Relaxed surfaces of Mg2W3O8 (P63mc)

Miller indices refer to the conventional cell with roughly a = 5.8 Å, c = 9.9 Å. A slab's termination, or an adsorbate's site, needn't be the most stable one. Unless it was free, the lattice is the bulk crystal's, which may come from another functional.

A (0001) slab (8 Mg, 32 O and 12 W atoms), relaxed in r2SCAN with the first 26 atoms held:
52
Lattice="5.7702 0 0 -2.8851 4.9971 0 0 0 33.9853" pbc="T T F"
Mg 2.885 1.666 12.348
O 1.452 0.838 13.533
O 4.318 0.838 13.533
O 2.885 3.32 13.533
O 0 3.331 13.653
W 0 1.457 14.708
W -1.623 4.269 14.708
W 1.623 4.269 14.708
O -1.333 2.562 15.862
O 1.333 2.562 15.862
O 0 4.871 15.862
O 0 0 16.143
Mg 2.885 1.666 16.66
Mg 0 3.331 17.325
O 0 1.677 18.511
O -1.433 4.159 18.511
O 1.433 4.159 18.511
O 2.885 1.666 18.631
W 1.262 0.728 19.686
W 4.508 0.728 19.686
W 2.885 3.54 19.686
O 2.885 0.127 20.84
O 1.552 2.435 20.84
O 4.218 2.435 20.84
O 0 0 21.121
Mg 0 3.331 21.638
Mg 0 3.331 7.812
O 0 1.592 8.443
O -1.507 4.201 8.443
O 1.507 4.201 8.443
O 2.885 1.666 8.737
W 1.271 0.734 9.716
W 4.499 0.734 9.716
W 2.885 3.529 9.716
O 2.885 0.102 10.855
O 1.531 2.448 10.855
O 4.239 2.448 10.855
O 0 0 11.15
Mg 0 3.331 11.711
Mg 2.885 1.666 22.336
O 1.435 0.828 23.48
O 4.335 0.828 23.48
O 2.885 3.34 23.48
O 0 3.331 23.601
W 0 1.473 24.679
W -1.609 4.261 24.679
W 1.609 4.261 24.679
O -1.352 2.551 25.731
O 1.352 2.551 25.731
O 0 4.892 25.731
O 0 0 26.134
Mg 2.885 1.666 26.339

A (10-10) slab (12 Mg, 48 O and 18 W atoms), relaxed in r2SCAN:
78
Lattice="5.7702 0 0 0 9.9551 0 0 0 29.7314" pbc="T T F"
O 0 2.619 6.662
O 2.885 3.599 7.44
O 1.442 6.513 8.039
O 4.328 6.513 8.039
W 1.252 2.655 8.114
W 4.519 2.655 8.114
Mg 2.885 5.325 8.768
W 0 7.134 8.83
O 0 1.364 8.963
O 2.885 1.51 9.022
Mg 2.885 9.499 9.262
O 1.568 3.671 9.81
O 4.202 3.671 9.81
O 1.331 8.611 9.949
O 4.439 8.611 9.949
Mg 0 0.117 10.628
Mg 0 4.464 10.687
O 2.885 6.33 10.657
O 0 6.452 10.758
W 2.885 2.512 10.914
O 1.428 1.329 11.506
O 4.343 1.329 11.506
W 1.627 7.51 11.641
W 4.143 7.51 11.641
O 0 8.647 12.26
O 2.885 3.934 12.373
O 2.885 8.935 12.382
O 0 3.653 12.475
W 1.621 2.496 13.091
W 4.149 2.496 13.091
O 1.436 6.313 13.208
O 4.334 6.313 13.208
W 2.885 7.482 13.831
O 2.885 1.321 14.038
O 0 1.446 14.027
Mg 0 5.125 14.022
Mg 0 9.432 14.046
O 1.332 3.656 14.785
O 4.438 3.656 14.785
O 1.553 8.634 14.946
O 4.217 8.634 14.946
Mg 2.885 0.147 15.709
Mg 2.885 4.454 15.685
O 0 6.299 15.693
O 2.885 6.423 15.704
W 0 2.504 15.901
O 1.449 1.336 16.524
O 4.322 1.336 16.524
W 1.264 7.473 16.64
W 4.506 7.473 16.64
O 0 3.957 17.35
O 2.885 8.631 17.257
O 0 8.911 17.358
O 2.885 3.669 17.471
W 1.258 2.532 18.09
W 4.512 2.532 18.09
O 1.457 6.307 18.225
O 4.313 6.307 18.225
W 0 7.49 18.818
O 2.885 1.474 18.973
Mg 2.885 9.442 19.044
O 0 1.352 19.074
Mg 2.885 5.095 19.104
O 1.554 3.633 19.783
O 4.216 3.633 19.783
O 1.317 8.649 19.921
O 4.453 8.649 19.921
Mg 0 4.521 20.469
O 0 6.487 20.71
O 2.885 6.342 20.769
W 2.885 2.157 20.902
Mg 0 0.348 20.964
W 1.633 7.633 21.617
W 4.137 7.633 21.617
O 1.443 1.535 21.693
O 4.327 1.535 21.693
O 0 8.577 22.291
O 2.885 7.596 23.07

A (10-13) slab (20 Mg, 80 O and 30 W atoms), relaxed in r2SCAN with the first 53 atoms held:
130
Lattice="5.7702 0 0 2.8851 17.9958 0 0 0 30.2817" pbc="T T F"
W 2.885 3.936 12.617
W 2.885 12.587 12.847
O 5.77 10.385 12.899
O 5.77 14.545 12.932
O 1.552 5.494 12.967
O 4.218 5.494 12.967
O 2.885 10.442 13.005
O 2.885 14.595 13.236
Mg 5.77 16.637 13.299
O 2.885 0.675 13.372
O 5.77 0.751 13.466
W 1.623 2.115 13.826
W 4.147 2.115 13.826
Mg 2.885 6.945 13.76
Mg 5.77 5.189 14.128
O 1.452 8.29 14.29
O 4.318 8.29 14.29
W 4.508 10.245 14.402
W 7.032 10.245 14.402
O 4.218 12.305 14.419
O 7.322 12.305 14.419
O 5.77 3.255 14.454
O 2.885 3.516 14.619
Mg 5.77 13.493 14.588
O 4.337 16.603 14.745
O 7.203 16.603 14.745
W 2.885 17.769 15.381
W 5.77 8.425 15.611
O 1.333 1.332 15.731
O 4.437 1.332 15.731
O 2.885 6.222 15.663
O 2.885 10.382 15.696
O 5.77 6.28 15.769
O 5.77 10.432 16.001
Mg 2.885 12.474 16.064
O 2.885 14.508 16.136
O 5.77 14.584 16.23
Mg 5.77 2.782 16.524
W 4.147 15.948 16.59
W 7.394 15.948 16.59
Mg 2.885 1.026 16.892
O 1.433 4.127 17.055
O 4.337 4.127 17.055
W 1.623 6.082 17.167
W 4.147 6.082 17.167
O 1.333 8.143 17.184
O 4.437 8.143 17.184
O 5.77 17.088 17.219
Mg 2.885 9.331 17.353
O 2.885 17.349 17.383
O 4.318 12.44 17.509
O 7.222 12.44 17.509
W 5.77 13.606 18.146
O 2.885 0.852 7.441
Mg 2.885 15.588 8.629
O 4.376 16.706 8.681
O 7.164 16.706 8.681
W 1.673 0.766 8.931
W 4.098 0.766 8.931
O 1.395 2.642 8.99
O 4.375 2.642 8.99
Mg 2.885 3.817 9.165
O 1.416 7.068 9.305
O 4.354 7.068 9.305
W 5.77 8.289 10.008
O 2.885 14.452 10.109
W 5.77 16.75 10.063
O 5.77 0.712 10.181
O 4.497 9.72 10.248
O 7.044 9.72 10.248
O 5.77 14.659 10.286
Mg 5.77 2.885 10.477
O 2.885 0.747 10.555
O 5.77 4.891 10.562
O 2.885 4.952 10.707
Mg 5.77 11.064 11.015
W 1.261 6.33 11.056
W 4.509 6.33 11.056
Mg 2.885 9.388 11.232
O 4.342 12.452 11.515
O 7.199 12.452 11.515
W 4.164 14.396 11.63
W 7.376 14.396 11.63
O 4.425 16.471 11.62
O 7.116 16.471 11.62
O 2.885 7.452 11.742
Mg 2.885 17.674 11.825
O 5.77 7.747 11.899
O 1.427 2.771 11.985
O 4.343 2.771 11.985
W 2.885 4.262 18.357
O 5.77 6.232 18.439
O 2.885 2.132 18.54
O 5.77 2.093 18.459
O 4.435 15.176 18.527
O 7.105 15.176 18.527
O 2.885 6.259 18.777
Mg 5.77 8.339 18.755
O 5.77 10.355 18.909
O 2.885 10.397 19.017
Mg 5.77 16.613 19.156
W 4.492 11.803 19.369
W 7.048 11.803 19.369
Mg 2.885 14.843 19.778
O 4.407 17.932 19.819
O 7.134 17.932 19.819
O 2.885 12.894 19.912
W 1.275 1.928 19.967
W 4.495 1.928 19.967
O 1.531 4.029 19.97
O 4.239 4.029 19.97
Mg 5.77 5.209 20.071
O 1.435 8.187 20.225
O 4.335 8.187 20.225
O 5.77 13.215 20.166
W 2.885 9.483 20.927
W 2.885 17.954 20.957
O 2.885 2.15 21.22
O 4.258 10.872 21.236
O 7.282 10.872 21.236
O 2.885 16.107 21.26
Mg 2.885 4.151 21.394
O 5.77 1.961 21.588
O 5.77 6.318 21.673
O 2.885 6.071 22.044
W 1.581 7.603 21.997
W 4.19 7.603 21.997
Mg 5.77 10.455 22.266
O 5.77 8.586 22.831
O 2.885 8.878 22.959

A (10-12) slab (16 Mg, 64 O and 24 W atoms), relaxed in r2SCAN with the first 39 atoms held:
104
Lattice="5.7702 0 0 0 14.1064 0 0 0 28.3637" pbc="T T F"
Mg 0 1.927 11.944
W 2.885 6.275 11.884
O 1.552 7.872 11.922
O 4.218 7.872 11.922
O 1.552 0.729 12.011
O 4.218 0.729 12.011
Mg 2.885 9.45 12.415
W 1.262 12.812 12.398
W 4.508 12.812 12.398
O 1.452 10.873 12.672
O 4.318 10.873 12.672
Mg 0 7.8 13.12
O 2.885 3.225 13.263
O 0 3.318 13.341
W 1.623 4.726 13.426
W 4.147 4.726 13.426
Mg 2.885 1.216 13.591
O 2.885 13.2 13.641
O 0 5.967 13.819
O 2.885 6.255 13.929
W 0 11.264 13.941
O 0 13.309 13.929
O 2.885 9.114 14.423
O 0 9.191 14.516
O 1.452 1.467 15.015
O 4.318 1.467 15.015
W 0 2.734 15.411
O 1.333 4.332 15.449
O 4.437 4.332 15.449
O 1.333 11.295 15.538
O 4.437 11.295 15.538
Mg 2.885 12.493 15.471
Mg 0 5.909 15.942
W 1.623 9.272 15.925
W 4.147 9.272 15.925
O 1.433 7.332 16.198
O 4.337 7.332 16.198
Mg 2.885 4.26 16.646
O 2.885 13.884 16.867
O 2.885 2.145 7.264
O 0 2.065 7.598
O 1.419 8.741 8.036
O 4.351 8.741 8.036
Mg 2.885 5.482 8.526
W 0 10.064 8.497
O 1.264 11.524 8.468
O 4.506 11.524 8.468
O 1.445 4.256 8.637
O 4.326 4.256 8.637
W 1.588 2.396 8.699
W 4.182 2.396 8.699
Mg 0 13.012 8.923
O 1.418 0.369 9.274
O 4.352 0.369 9.274
Mg 2.885 11.325 9.449
O 0 6.799 9.667
O 2.885 6.9 9.808
W 1.257 8.314 9.888
W 4.513 8.314 9.888
Mg 0 4.757 10.007
O 0 2.619 10.092
O 2.885 9.55 10.348
W 2.885 0.672 10.392
O 2.885 2.607 10.41
O 0 9.867 10.452
O 0 12.673 10.92
O 2.885 12.746 10.965
O 1.429 5.006 11.496
O 4.341 5.006 11.496
O 0 13.78 16.8
W 1.256 1.178 16.948
W 4.514 1.178 16.948
Mg 0 11.768 17.049
O 0 9.669 17.146
O 2.885 2.415 17.346
O 0 2.707 17.459
W 2.885 7.721 17.452
O 2.885 9.763 17.468
O 0 5.617 17.984
O 2.885 5.672 18.057
O 1.439 11.968 18.494
O 4.331 11.968 18.494
W 2.885 13.342 18.941
O 1.54 0.769 19.014
O 4.23 0.769 19.014
Mg 0 8.998 18.955
O 1.533 7.817 19.073
O 4.237 7.817 19.073
Mg 2.885 2.351 19.374
W 1.268 5.754 19.506
W 4.502 5.754 19.506
O 1.556 3.781 19.74
O 4.215 3.781 19.74
O 0 10.439 20.275
Mg 0 0.901 20.374
Mg 2.885 8.25 20.448
W 1.559 11.783 20.357
W 4.211 11.783 20.357
O 2.885 6.249 20.677
O 2.885 10.298 20.712
W 0 3.993 20.815
O 0 12.92 20.93
O 2.885 13.22 21.02
O 0 6.109 21.079
